Relaxed structures from a DFT study of Cl on O's site in amorphous In-Ga oxide (In:Ga = 1:5)

They can include metastable forms and reference structures, such as a clean host or a free molecule. Learned potentials proposed many of the starting structures, and made any amorphous part.

A periodic cell (ClGa60In12O107, charge +1), relaxed in r2SCAN:
180
Lattice="13.1346 0 0 0 13.1346 0 0 0 13.1346" pbc="T T T"
O 6.72 9.579 0.131
O 9.428 1.82 0.209
Ga 0.601 6.603 0.419
O 1.113 12.711 0.478
Ga 10.506 7.558 0.713
O 9.487 9.086 0.719
Ga 2.35 9.492 0.702
O 11.924 10.764 0.657
O 7.703 4.566 0.903
O 8.829 11.56 1.015
O 4.608 7.312 1.148
Ga 3.253 2.176 1.22
Ga 0.138 3.409 1.158
O 1.863 7.764 1.229
O 6.957 0.669 1.355
In 6.535 2.845 1.62
O 0.282 5.222 1.6
Ga 10.179 2.188 1.802
In 5.596 9.056 1.82
Ga 5.254 12.817 1.839
O 3.555 0.427 1.864
O 1.611 2.566 1.973
O 4.492 3.284 2.006
O 10.034 6.308 1.993
Ga 2.047 12.475 2.006
O 11.868 2.74 2.087
O 11.75 8.162 2.21
Ga 8.681 10.109 2.226
O 2.329 10.614 2.196
Ga 8.336 12.84 2.207
Ga 8.731 5.111 2.319
Ga 11.846 10.002 2.365
O 5.461 11.062 2.398
Ga 3.24 7.212 2.538
O 7.519 8.781 2.816
O 9.669 0.746 2.926
O 9.488 3.56 2.902
O 2.855 5.49 3.083
O 10.243 10.404 3.234
O 4.465 8.342 3.43
O 1.332 0.074 3.519
Ga 10.97 7.099 3.475
O 7.923 11.563 3.528
Ga 3.971 4.103 3.631
O 13.029 10.444 3.602
O 5.648 0.17 3.678
O 6.768 2.982 3.667
In 0.821 5.305 3.653
O 7.761 5.881 3.703
Ga 1.573 9.824 3.726
Ga 1.388 1.977 3.758
O 1.869 8.007 3.891
O 11.918 5.713 4.126
Ga 6.167 11.556 4.114
In 11.168 3.762 4.191
O 0.218 3.35 4.324
Ga 7.971 7.697 4.262
O 3.007 2.726 4.409
Ga 6.866 4.562 4.609
O 9.774 7.914 4.579
Ga 9.882 0.714 4.803
O 5.085 4.9 4.857
O 11.265 1.855 5.114
Ga 10.102 10.56 5.057
In 6.303 1.427 5.197
Ga 4.98 8.638 5.151
O 5.075 10.499 5.253
O 1.876 10.67 5.348
Ga 1.509 12.543 5.294
O 8.376 1.53 5.527
O 6.655 7.944 5.516
O 1.198 5.886 5.591
O 1.207 1.328 5.67
Ga 2.056 7.496 5.684
O 9.838 12.272 5.712
O 9.753 4.356 5.788
O 11.498 9.639 5.916
O 3.292 13.079 5.876
Ga 3.087 1.889 6.114
Ga 12.828 2.319 6.111
O 6.385 12.505 6.088
O 3.79 7.743 6.185
O 8.73 9.896 6.237
O 13.026 12.049 6.188
Ga 0.149 10.15 6.331
O 7.205 4.061 6.382
Ga 4.588 11.901 6.421
O 4.867 2.313 6.455
Ga 8.749 3.01 6.56
Ga 10.438 8.32 6.674
Ga 12.955 5.67 6.819
O 11.469 6.735 6.847
O 1.052 8.52 6.813
O 12.265 3.919 6.863
O 8.981 7.157 6.956
In 8.148 11.789 7.031
In 5.261 4.32 7.081
Ga 9.989 5.621 7.116
O 3.55 5.366 7.352
In 7.432 8.412 7.484
O 2.203 2.88 7.553
O 12.554 1.467 7.789
Ga 12.786 12.773 7.838
Ga 4.251 7.103 7.934
O 9.515 2.265 8.043
O 6.782 1.461 8.148
O 5.431 8.636 8.061
O 4.367 11.438 8.175
Ga 2.159 4.642 8.274
O 0.732 5.728 8.333
O 0.07 10.189 8.279
O 5.76 6.04 8.497
O 10.345 9.173 8.516
O 1.328 12.883 8.566
O 3.572 0.727 8.72
In 11.441 2.991 8.717
Ga 1.428 8.848 8.685
O 7.298 10.43 8.722
Ga 1.874 1.535 8.786
O 10.084 4.811 8.757
O 11.466 12.13 8.943
O 8.679 12.61 8.858
Ga 5.261 1.25 9.042
O 2.813 7.545 8.963
Ga 5.447 10.185 9.004
Ga 8.342 1.285 9.063
Ga 11.665 10.296 9.216
Ga 2.831 12.023 9.283
O 8.004 7.46 9.404
O 2.427 10.192 9.64
Cl 4.757 3.426 9.665
Ga 9.539 8.263 9.913
Ga 6.652 6.412 10.043
O 2.293 4.781 10.132
O 12.277 4.233 10.238
O 0.633 7.936 10.158
Ga 8.283 11.316 10.2
O 1.138 2.236 10.26
Ga 10.818 5.296 10.372
O 10.984 1.702 10.491
Ga 2.004 6.625 10.502
O 10.858 7.115 10.506
Ga 11.214 13.024 10.554
O 4.898 10.244 10.729
O 5.468 0.658 10.752
O 8.245 1.737 10.849
O 11.633 9.813 11.018
Ga 0.809 4.03 11.073
O 7.094 4.887 11.071
O 8.77 9.494 11.121
O 2.66 12.611 11.072
Ga 12.33 8.104 11.205
Ga 3.142 9.58 11.25
O 9.801 12.057 11.192
O 7.15 11.78 11.548
O 12.728 12.674 11.531
O 6.191 7.443 11.567
O 3.167 7.715 11.579
Ga 9.765 2.44 11.667
O 9.847 4.329 11.716
Ga 5.583 3.963 11.761
Ga 4.051 0.337 11.857
In 1.133 1.003 11.957
O 0.973 5.814 11.959
In 7.05 0.648 12.216
O 4.407 5.133 12.339
Ga 7.72 8.387 12.303
Ga 5.68 10.824 12.32
Ga 8.343 5.19 12.402
O 1.329 9.948 12.377
Ga 4.582 6.917 12.492
O 3.123 1.769 12.58
O 0.371 2.946 12.575
O 8.875 6.936 12.616
O 6.095 2.534 12.747
In 10.126 10.686 12.659
Ga 0.182 11.361 12.708
O 12.128 7.422 12.904
O 3.957 9.888 13.03
O 5.126 12.493 13.057

A periodic cell (ClGa60In12O107, charge +1), relaxed in HSE06:
180
Lattice="13.1346 0 0 0 13.1346 0 0 0 13.1346" pbc="T T T"
O 6.635 9.542 0.11
O 9.446 1.827 0.205
Ga 0.601 6.582 0.417
O 1.086 12.708 0.487
Ga 2.236 9.498 0.593
Ga 10.491 7.58 0.705
O 9.45 9.095 0.725
O 11.738 10.921 0.715
O 7.718 4.561 0.891
O 8.738 11.55 1.033
O 4.589 7.375 1.134
Ga 3.246 2.162 1.236
Ga 0.138 3.392 1.159
O 1.866 7.749 1.201
O 6.93 0.668 1.359
In 6.52 2.854 1.61
O 0.292 5.2 1.597
Ga 10.186 2.176 1.802
Ga 5.243 12.798 1.837
O 3.549 0.404 1.852
In 5.627 9.037 1.872
O 1.611 2.563 1.983
O 4.485 3.263 2.025
O 10.026 6.322 1.978
Ga 2.038 12.455 2
O 11.875 2.712 2.082
O 2.332 10.595 2.137
O 11.707 8.211 2.201
Ga 8.299 12.843 2.227
Ga 8.743 5.109 2.304
Ga 8.671 10.116 2.255
Ga 11.787 10.049 2.356
O 5.443 11.043 2.401
Ga 3.225 7.242 2.529
O 7.527 8.777 2.829
O 9.64 0.748 2.928
O 9.517 3.57 2.888
O 2.847 5.512 3.081
O 10.209 10.416 3.273
O 1.349 0.078 3.517
Ga 10.969 7.109 3.454
O 4.502 8.298 3.455
O 13.025 10.497 3.525
O 7.891 11.571 3.545
O 6.79 2.972 3.644
Ga 3.949 4.115 3.625
In 0.819 5.296 3.646
O 5.628 0.155 3.682
O 7.765 5.87 3.686
Ga 1.549 9.848 3.673
Ga 1.376 1.979 3.763
O 1.883 8.047 3.877
O 11.918 5.716 4.082
Ga 6.14 11.547 4.116
In 11.174 3.773 4.179
O 0.207 3.358 4.319
Ga 7.99 7.677 4.262
O 2.985 2.745 4.415
Ga 6.861 4.553 4.58
O 9.783 7.903 4.575
Ga 9.876 0.724 4.801
O 5.088 4.884 4.838
O 11.254 1.871 5.106
Ga 10.108 10.558 5.093
In 6.305 1.422 5.172
Ga 5.004 8.627 5.173
O 5.075 10.496 5.269
O 1.844 10.675 5.308
Ga 1.499 12.549 5.288
O 8.368 1.536 5.532
O 6.689 7.948 5.518
O 1.193 5.926 5.563
O 1.194 1.338 5.665
Ga 2.064 7.527 5.664
O 9.836 12.284 5.709
O 9.785 4.354 5.801
O 11.522 9.64 5.925
O 3.277 13.082 5.888
Ga 3.089 1.89 6.104
Ga 12.81 2.315 6.115
O 6.372 12.52 6.106
O 3.797 7.73 6.186
O 13.045 12.05 6.222
O 8.734 9.922 6.257
O 4.877 2.32 6.411
O 7.214 4.076 6.353
Ga 0.174 10.16 6.357
Ga 4.581 11.914 6.426
Ga 8.749 3.023 6.55
Ga 10.503 8.311 6.713
Ga 13 5.664 6.829
O 11.515 6.725 6.848
O 1.091 8.543 6.825
O 12.306 3.922 6.887
O 9.037 7.165 6.965
In 8.15 11.815 7.017
In 5.28 4.311 7.056
Ga 10.031 5.621 7.118
O 3.582 5.347 7.365
In 7.493 8.416 7.47
O 2.236 2.855 7.572
O 12.514 1.469 7.782
Ga 4.273 7.093 7.928
Ga 12.796 12.793 7.859
O 5.483 8.624 8.007
O 9.498 2.311 8.051
O 6.772 1.505 8.183
O 4.352 11.409 8.17
Ga 2.196 4.616 8.282
O 0.806 5.747 8.321
O 0.087 10.176 8.306
O 5.774 6.028 8.499
O 10.37 9.164 8.524
O 1.344 12.889 8.576
O 3.606 0.704 8.724
In 11.436 3.002 8.722
Ga 1.438 8.835 8.703
O 7.332 10.454 8.689
Ga 1.929 1.523 8.82
O 10.132 4.839 8.767
O 8.662 12.641 8.84
Ga 5.499 10.182 8.925
O 2.86 7.569 8.988
O 11.487 12.131 8.963
Ga 5.27 1.261 9.086
Ga 8.342 1.315 9.067
Ga 11.673 10.3 9.227
Ga 2.829 12.007 9.304
O 8.036 7.476 9.407
Cl 4.756 3.436 9.684
O 2.454 10.171 9.68
Ga 9.579 8.27 9.949
Ga 6.692 6.405 10.021
O 2.298 4.758 10.137
O 12.298 4.229 10.232
O 0.647 7.929 10.173
Ga 8.268 11.341 10.177
O 1.159 2.218 10.274
Ga 10.867 5.33 10.383
O 10.957 1.709 10.476
Ga 1.988 6.592 10.488
O 10.909 7.142 10.54
Ga 11.194 13.034 10.561
O 5.048 10.123 10.671
O 5.458 0.662 10.787
O 8.244 1.737 10.86
O 11.566 9.817 11.014
Ga 0.814 4.008 11.083
O 7.118 4.88 11.061
Ga 3.347 9.413 11.101
O 8.737 9.498 11.122
O 2.656 12.638 11.064
O 9.775 12.061 11.174
Ga 12.394 8.193 11.284
O 7.144 11.791 11.541
O 6.193 7.394 11.559
O 3.212 7.618 11.56
O 12.683 12.71 11.568
Ga 9.762 2.458 11.666
O 9.862 4.344 11.706
Ga 5.625 3.946 11.753
Ga 4.039 0.329 11.884
In 1.125 0.985 11.965
O 0.98 5.791 11.96
In 7.051 0.649 12.22
Ga 7.685 8.381 12.283
Ga 5.672 10.824 12.291
O 4.473 5.072 12.447
Ga 8.36 5.199 12.395
Ga 4.612 6.852 12.518
O 0.931 9.834 12.515
O 3.112 1.75 12.604
O 0.376 2.927 12.579
O 8.86 6.95 12.609
In 10.017 10.712 12.666
O 6.122 2.524 12.75
O 3.784 9.959 12.847
Ga 0.046 11.398 12.786
O 12.121 7.396 12.921
O 5.114 12.461 13.057

A periodic cell (Ga60In12O108), relaxed in r2SCAN:
180
Lattice="13.1346 0 0 0 13.1346 0 0 0 13.1346" pbc="T T T"
O 9.394 1.8 0.178
O 6.633 9.583 0.169
Ga 0.586 6.518 0.413
O 1.043 12.62 0.452
Ga 2.168 9.44 0.559
Ga 10.469 7.543 0.686
O 9.356 9.061 0.714
O 11.658 10.93 0.703
O 7.705 4.589 0.92
Ga 0.073 3.361 1.137
O 8.685 11.562 1.054
Ga 3.171 2.126 1.19
O 4.586 7.323 1.164
O 1.829 7.711 1.199
O 6.878 0.707 1.375
In 6.42 2.949 1.545
O 0.159 5.168 1.586
O 3.484 0.374 1.821
Ga 10.115 2.169 1.794
Ga 5.198 12.812 1.846
O 1.534 2.504 1.948
O 4.385 3.252 1.942
In 5.542 9.056 1.875
O 9.987 6.313 2.003
Ga 1.986 12.402 1.982
O 11.82 2.668 2.069
O 2.27 10.537 2.112
O 11.654 8.226 2.179
Ga 8.231 12.862 2.25
Ga 8.609 10.122 2.279
Ga 8.693 5.104 2.374
Ga 11.742 10.061 2.351
O 5.37 11.056 2.435
Ga 3.2 7.211 2.532
O 7.456 8.787 2.846
O 9.604 0.739 2.929
O 9.474 3.547 2.909
O 2.706 5.477 2.922
O 10.168 10.451 3.268
O 1.322 0.047 3.505
Ga 3.876 4.145 3.527
Ga 10.917 7.139 3.456
O 4.392 8.365 3.476
O 12.99 10.486 3.524
O 6.684 3.06 3.627
In 0.754 5.342 3.641
O 7.838 11.584 3.568
O 5.567 0.167 3.686
Ga 1.341 1.971 3.746
Ga 1.508 9.8 3.668
O 7.77 5.867 3.773
O 1.805 7.986 3.894
O 11.878 5.764 4.125
Ga 6.082 11.559 4.137
In 11.155 3.783 4.16
O 0.17 3.37 4.306
Ga 7.963 7.679 4.267
O 2.958 2.751 4.356
O 4.961 5.205 4.471
O 9.749 7.998 4.544
Ga 6.64 4.647 4.631
Ga 9.856 0.724 4.805
In 6.253 1.507 5.121
O 11.227 1.881 5.118
Ga 10.078 10.499 5.104
Ga 4.99 8.618 5.192
O 5.085 10.504 5.338
O 1.845 10.65 5.292
Ga 1.511 12.547 5.282
O 8.337 1.554 5.516
O 6.677 7.942 5.542
O 1.174 1.346 5.636
O 1.247 5.861 5.589
Ga 2.082 7.487 5.682
O 9.841 12.27 5.697
O 9.8 4.406 5.796
O 3.261 13.108 5.909
O 11.535 9.633 5.953
Ga 3.1 1.961 6.075
Ga 12.799 2.328 6.111
O 6.34 12.61 6.134
O 3.812 7.686 6.219
O 13.057 12.038 6.214
O 8.683 9.957 6.274
O 4.861 2.413 6.37
O 7.142 4.118 6.357
Ga 0.205 10.15 6.377
Ga 8.711 3.09 6.476
Ga 4.584 11.97 6.468
Ga 10.617 8.306 6.841
O 1.103 8.51 6.844
O 12.311 3.936 6.909
Ga 13.088 5.635 6.899
O 11.607 6.718 6.944
O 9.122 7.192 6.966
In 8.129 11.867 6.986
Ga 10.088 5.625 7.149
O 3.836 5.177 7.428
In 7.546 8.427 7.479
O 2.214 2.841 7.552
O 12.504 1.471 7.777
In 5.557 4.005 7.767
Ga 12.815 12.804 7.841
Ga 4.364 6.977 7.927
O 9.48 2.383 7.993
O 5.525 8.587 8.036
O 4.346 11.396 8.19
O 6.665 1.896 8.257
Ga 2.366 4.573 8.305
O 0.969 5.721 8.343
O 0.135 10.168 8.329
O 5.877 6.013 8.647
O 10.398 9.204 8.567
O 1.372 12.867 8.557
In 11.433 3.031 8.731
Ga 1.501 8.792 8.716
O 7.345 10.499 8.711
O 3.637 0.75 8.804
Ga 1.946 1.514 8.809
O 10.147 4.876 8.819
O 8.51 12.795 8.807
Ga 5.512 10.165 8.927
O 11.468 12.143 8.911
Ga 8.267 1.48 9.027
O 2.937 7.511 8.978
Ga 5.193 1.533 9.306
Ga 11.721 10.327 9.251
Ga 2.857 11.994 9.319
O 8.104 7.526 9.421
O 2.506 10.128 9.697
O 4.984 3.324 9.762
Ga 9.634 8.303 10.027
Ga 6.793 6.471 10.134
Ga 8.233 11.454 10.139
O 1.11 2.184 10.244
O 12.338 4.269 10.223
O 2.399 4.676 10.171
O 0.714 7.905 10.197
Ga 10.921 5.393 10.427
O 10.978 1.741 10.469
Ga 2.056 6.53 10.48
Ga 11.184 13.064 10.505
O 11.004 7.207 10.56
O 5.108 10.118 10.697
O 5.486 0.58 10.817
O 8.251 1.805 10.838
O 7.177 4.866 11.026
O 11.611 9.887 11.046
Ga 0.85 3.974 11.067
Ga 3.427 9.348 11.099
O 9.769 12.088 11.106
O 2.644 12.578 11.082
O 8.757 9.516 11.184
Ga 5.552 3.867 11.439
Ga 12.548 8.323 11.393
O 12.66 12.682 11.517
O 3.285 7.557 11.559
O 7.217 11.828 11.609
Ga 9.774 2.488 11.659
O 6.287 7.414 11.685
O 9.917 4.36 11.75
Ga 4.038 0.274 11.895
In 1.108 0.941 11.942
O 1.035 5.743 11.963
In 7.086 0.724 12.251
Ga 5.744 10.851 12.293
O 4.562 5.012 12.377
Ga 8.351 5.164 12.409
Ga 7.782 8.411 12.436
Ga 4.675 6.776 12.545
O 0.783 9.718 12.513
O 3.082 1.713 12.555
O 0.353 2.893 12.559
O 8.933 6.91 12.598
O 6.112 2.569 12.665
In 9.926 10.747 12.654
Ga 13.094 11.349 12.738
O 12.129 7.37 12.928
O 3.718 9.926 12.853
O 5.087 12.416 13.085

A periodic cell (Ga60In12O108), relaxed in HSE06:
180
Lattice="13.1346 0 0 0 13.1346 0 0 0 13.1346" pbc="T T T"
O 9.411 1.804 0.178
O 6.623 9.577 0.157
Ga 0.585 6.508 0.411
O 1.037 12.636 0.461
Ga 2.145 9.441 0.562
Ga 10.466 7.543 0.69
O 9.359 9.062 0.716
O 11.637 10.941 0.713
O 7.714 4.578 0.921
Ga 0.079 3.348 1.136
O 8.686 11.552 1.055
Ga 3.17 2.114 1.2
O 4.575 7.34 1.154
O 1.821 7.708 1.197
O 6.867 0.698 1.361
In 6.409 2.958 1.542
O 0.174 5.154 1.581
O 3.487 0.364 1.825
Ga 10.127 2.159 1.795
Ga 5.195 12.797 1.839
O 4.381 3.244 1.946
In 5.543 9.053 1.869
O 1.54 2.501 1.955
O 9.982 6.31 1.997
Ga 1.98 12.409 1.988
O 11.832 2.64 2.052
O 2.245 10.546 2.11
O 11.636 8.231 2.18
Ga 8.223 12.856 2.236
Ga 8.608 10.117 2.281
Ga 8.699 5.096 2.37
Ga 11.719 10.063 2.356
O 5.357 11.046 2.431
Ga 3.196 7.22 2.53
O 7.449 8.783 2.828
O 9.583 0.74 2.926
O 9.504 3.553 2.898
O 2.699 5.49 2.936
O 10.153 10.442 3.287
O 1.327 0.054 3.513
Ga 3.86 4.146 3.522
Ga 10.905 7.135 3.451
O 4.419 8.344 3.472
O 12.973 10.479 3.52
O 7.819 11.577 3.546
O 6.697 3.047 3.612
In 0.746 5.326 3.634
O 5.573 0.157 3.681
Ga 1.494 9.816 3.667
Ga 1.335 1.974 3.752
O 7.761 5.853 3.761
O 1.832 8.017 3.894
O 11.872 5.755 4.099
Ga 6.072 11.548 4.125
In 11.152 3.786 4.17
Ga 7.951 7.667 4.242
O 0.158 3.369 4.294
O 2.947 2.757 4.362
O 4.965 5.18 4.459
O 9.727 7.985 4.524
Ga 6.639 4.629 4.619
Ga 9.842 0.724 4.798
In 6.256 1.496 5.104
O 11.215 1.881 5.107
Ga 10.066 10.492 5.121
Ga 4.995 8.616 5.188
O 5.079 10.507 5.332
O 1.825 10.665 5.287
Ga 1.506 12.557 5.289
O 8.331 1.563 5.513
O 6.688 7.958 5.533
O 1.165 1.354 5.638
O 1.229 5.89 5.564
Ga 2.086 7.502 5.676
O 9.814 12.271 5.686
O 9.799 4.406 5.802
O 3.257 13.112 5.916
O 11.53 9.634 5.967
Ga 3.111 1.963 6.073
Ga 12.779 2.31 6.109
O 6.338 12.607 6.137
O 3.818 7.687 6.219
O 13.064 12.044 6.236
O 4.878 2.407 6.35
O 8.672 9.975 6.299
O 7.138 4.121 6.352
Ga 0.206 10.159 6.387
Ga 8.704 3.095 6.476
Ga 4.584 11.972 6.468
O 1.119 8.528 6.842
O 12.313 3.925 6.899
Ga 13.094 5.619 6.883
O 11.62 6.708 6.936
Ga 10.655 8.304 6.887
O 9.151 7.212 6.977
In 8.119 11.878 6.988
Ga 10.093 5.631 7.141
O 3.85 5.17 7.435
In 7.559 8.431 7.463
O 2.246 2.828 7.564
O 12.476 1.47 7.773
In 5.561 4.004 7.761
Ga 4.37 6.977 7.926
Ga 12.826 12.816 7.857
O 9.468 2.404 7.997
O 5.549 8.589 8.037
O 4.345 11.386 8.185
O 6.663 1.906 8.277
Ga 2.377 4.569 8.305
O 0.974 5.699 8.32
O 0.136 10.154 8.336
O 5.878 6.013 8.647
O 10.42 9.2 8.585
O 1.387 12.878 8.556
In 11.427 3.033 8.724
Ga 1.506 8.785 8.718
O 7.342 10.528 8.728
O 3.659 0.742 8.818
Ga 1.981 1.511 8.828
O 10.165 4.88 8.806
O 8.518 12.81 8.794
Ga 5.518 10.165 8.929
O 11.497 12.143 8.935
Ga 8.269 1.49 9.029
O 2.932 7.498 8.966
Ga 5.199 1.543 9.327
Ga 11.734 10.33 9.269
Ga 2.858 11.984 9.318
O 8.11 7.539 9.412
O 2.514 10.12 9.694
O 4.996 3.335 9.762
Ga 9.638 8.306 10.039
Ga 6.801 6.482 10.124
Ga 8.233 11.486 10.132
O 12.333 4.254 10.222
O 2.388 4.68 10.166
O 0.72 7.904 10.205
O 1.132 2.177 10.252
Ga 10.921 5.383 10.422
O 10.964 1.738 10.462
Ga 2.062 6.531 10.484
Ga 11.186 13.066 10.518
O 10.996 7.194 10.569
O 5.104 10.133 10.699
O 5.478 0.601 10.844
O 8.257 1.795 10.842
O 7.18 4.882 11.028
O 11.604 9.866 11.046
Ga 0.849 3.973 11.065
Ga 3.429 9.353 11.105
O 9.781 12.062 11.095
O 2.64 12.581 11.073
O 8.759 9.504 11.199
Ga 5.562 3.883 11.438
Ga 12.546 8.315 11.398
O 3.304 7.555 11.537
O 12.652 12.695 11.541
O 7.225 11.857 11.606
Ga 9.774 2.488 11.661
O 9.907 4.358 11.737
O 6.291 7.414 11.677
Ga 4.028 0.257 11.903
In 1.108 0.942 11.945
O 1.036 5.743 11.96
In 7.077 0.745 12.251
Ga 5.772 10.861 12.28
O 4.577 5.022 12.38
Ga 8.351 5.166 12.412
Ga 7.781 8.406 12.435
Ga 4.679 6.784 12.541
O 0.754 9.733 12.535
O 3.079 1.689 12.572
O 0.368 2.891 12.558
O 8.925 6.908 12.611
O 6.129 2.59 12.667
In 9.916 10.742 12.658
O 3.683 9.918 12.85
Ga 13.08 11.366 12.767
O 12.129 7.365 12.934
O 5.075 12.394 13.082

A periodic cell (ClGa60In12O107, charge -1), relaxed in r2SCAN:
180
Lattice="13.1346 0 0 0 13.1346 0 0 0 13.1346" pbc="T T T"
O 9.385 1.874 0.283
O 6.757 9.796 0.312
Ga 0.516 6.509 0.4
O 1.171 12.662 0.428
Ga 2.495 9.196 0.57
O 11.942 10.736 0.636
Ga 10.484 7.494 0.744
O 9.44 9.075 0.721
O 7.805 4.49 1.031
O 4.121 7.826 0.985
O 8.953 11.601 1.035
Ga 0.125 3.302 1.084
Ga 3.258 2.088 1.174
O 1.603 7.69 1.315
O 6.966 0.656 1.375
In 6.561 2.812 1.643
O 0.105 5.11 1.556
Ga 10.296 2.132 1.847
O 12.062 2.185 1.797
O 3.561 0.364 1.853
O 1.647 2.564 1.921
In 5.563 9.094 1.89
Ga 2.114 12.32 1.932
Ga 5.278 12.818 1.86
O 4.493 3.183 1.982
O 9.977 6.335 2.106
O 2.358 10.453 2.1
O 11.702 8.15 2.209
Ga 8.66 10.154 2.24
Ga 8.365 12.863 2.202
Ga 11.855 9.986 2.332
Ga 8.798 5.019 2.469
O 5.352 11.075 2.487
Ga 3.141 7.222 2.561
O 7.54 8.756 2.781
O 2.767 5.444 2.933
O 9.627 0.779 2.998
O 9.81 3.584 2.951
O 10.257 10.382 3.217
O 1.356 13.097 3.426
Ga 3.847 4.036 3.506
Ga 10.966 7.115 3.531
O 4.624 8.058 3.457
O 7.889 11.54 3.465
Ga 1.298 1.885 3.648
In 0.768 5.226 3.589
O 13.036 10.429 3.563
O 5.673 0.19 3.707
O 6.835 2.995 3.662
Ga 1.577 9.801 3.657
O 7.732 5.83 3.753
O 1.964 8.024 3.923
O 0.146 3.292 4.227
O 11.94 5.754 4.2
Ga 7.963 7.675 4.219
Ga 6.158 11.559 4.163
O 2.905 2.681 4.339
In 11.117 3.858 4.578
Ga 6.737 4.557 4.633
O 4.93 4.894 4.713
O 9.739 7.816 4.665
Ga 9.836 0.789 4.876
Ga 10.199 10.649 5.027
O 11.268 1.847 5.187
Ga 4.942 8.522 5.21
O 5.018 10.414 5.232
Ga 1.478 12.469 5.218
In 6.285 1.448 5.257
O 1.846 10.611 5.314
O 1.141 1.234 5.545
O 1.244 5.865 5.514
O 6.678 7.927 5.48
O 8.341 1.602 5.588
Ga 2.108 7.477 5.721
O 9.829 12.317 5.719
O 9.562 4.447 5.918
O 11.527 9.609 5.86
O 3.25 12.996 5.855
Ga 3.02 1.809 6.03
Ga 12.889 2.309 6.122
O 8.899 9.88 6.149
O 6.414 12.397 6.061
O 13.001 12.01 6.158
O 3.813 7.592 6.29
Ga 0.139 10.104 6.306
O 4.761 2.281 6.401
O 6.926 3.979 6.37
Ga 4.58 11.837 6.393
Ga 8.519 3.096 6.677
O 12.169 3.957 6.698
Ga 12.978 5.715 6.75
Ga 10.272 8.454 6.663
O 1.024 8.478 6.795
In 4.732 4.485 6.872
O 11.491 6.797 6.867
In 8.184 11.645 7.074
Ga 10.069 5.668 7.211
O 9.021 7.165 7.17
O 2.013 2.801 7.39
In 7.097 7.602 7.517
O 12.537 1.482 7.791
O 5.713 6.094 7.814
Ga 12.778 12.766 7.795
O 6.757 1.456 8.123
O 9.439 2.344 8.077
Ga 2.38 4.646 8.148
O 5.43 8.748 8.065
O 0.812 5.534 8.21
O 4.428 11.497 8.179
O 0.018 10.163 8.256
Ga 4.388 7.239 8.467
O 1.337 12.872 8.485
O 10.271 9.237 8.564
O 3.554 0.804 8.72
Ga 1.834 1.54 8.714
In 11.397 3.001 8.713
Ga 1.357 8.835 8.668
O 10.1 4.804 8.812
O 7.385 10.518 8.804
O 8.748 12.657 8.833
O 2.653 7.455 8.882
O 11.491 12.142 8.942
Ga 5.23 1.381 9.039
Ga 5.574 10.277 9.013
Ga 8.307 1.288 9.066
Ga 11.636 10.299 9.232
Ga 2.861 12.047 9.197
O 7.869 7.361 9.549
O 2.422 10.197 9.528
Cl 4.93 3.55 9.772
Ga 9.402 8.28 9.899
O 2.323 4.799 10.078
O 0.519 7.877 10.089
O 1.13 2.203 10.21
O 12.285 4.251 10.204
Ga 8.304 11.402 10.219
O 4.859 6.737 10.274
Ga 10.818 5.307 10.428
O 10.987 1.717 10.515
Ga 1.961 6.643 10.506
O 10.779 7.138 10.459
Ga 11.242 13.042 10.547
Ga 6.613 6.58 10.584
O 5.46 0.661 10.704
O 4.952 10.223 10.702
O 8.247 1.727 10.866
Ga 0.845 4.014 10.979
O 11.662 9.843 11.04
O 2.691 12.523 11.013
Ga 12.258 8.094 11.191
O 8.78 9.485 11.21
Ga 3.07 9.785 11.215
O 9.832 12.078 11.19
O 7.1 4.926 11.306
O 12.746 12.647 11.523
O 7.17 11.818 11.572
Ga 9.756 2.418 11.718
O 2.942 7.894 11.67
Ga 4.054 0.29 11.808
O 9.883 4.31 11.767
In 1.13 0.983 11.928
Ga 5.513 4.068 11.929
O 0.963 5.78 11.929
In 6.997 0.683 12.217
O 6.398 7.48 12.228
Ga 4.493 7.026 12.314
Ga 5.67 10.843 12.327
O 1.324 9.886 12.355
O 3.119 1.713 12.531
O 0.456 2.948 12.492
Ga 8.419 5.174 12.556
In 10.164 10.693 12.643
O 4.462 5.246 12.735
O 9.019 6.899 12.704
Ga 7.897 8.515 12.655
Ga 0.228 11.308 12.693
O 6.057 2.555 12.788
O 12.066 7.36 12.874
O 3.875 10.204 12.903
O 5.181 12.571 13.049
